Relaxed crystal structures

Bi3Te2 (R-3m), relaxed in r2SCAN+rVV10:
{"group": "R-3m", "cell": {"a": 4.369, "c": 31.009}, "sites": [["Bi", "3a", 0, 0, 0], ["Bi", "6c", 0, 0, 0.1944], ["Te", "6c", 0, 0, 0.3938]]}

As3Te2 (R-3m), relaxed in r2SCAN+rVV10:
{"group": "R-3m", "cell": {"a": 3.792, "c": 31.268}, "sites": [["As", "3a", 0, 0, 0], ["As", "6c", 0, 0, 0.1874], ["Te", "6c", 0, 0, 0.3909]]}

As (Pm-3m), relaxed in r2SCAN+rVV10:
{"group": "Pm-3m", "cell": {"a": 2.696}, "sites": [["As", "1a", 0, 0, 0]]}

As (R-3m), relaxed in LDA:
{"group": "R-3m", "cell": {"a": 3.759, "c": 10.012}, "sites": [["As", "6c", 0, 0, 0.2303]]}
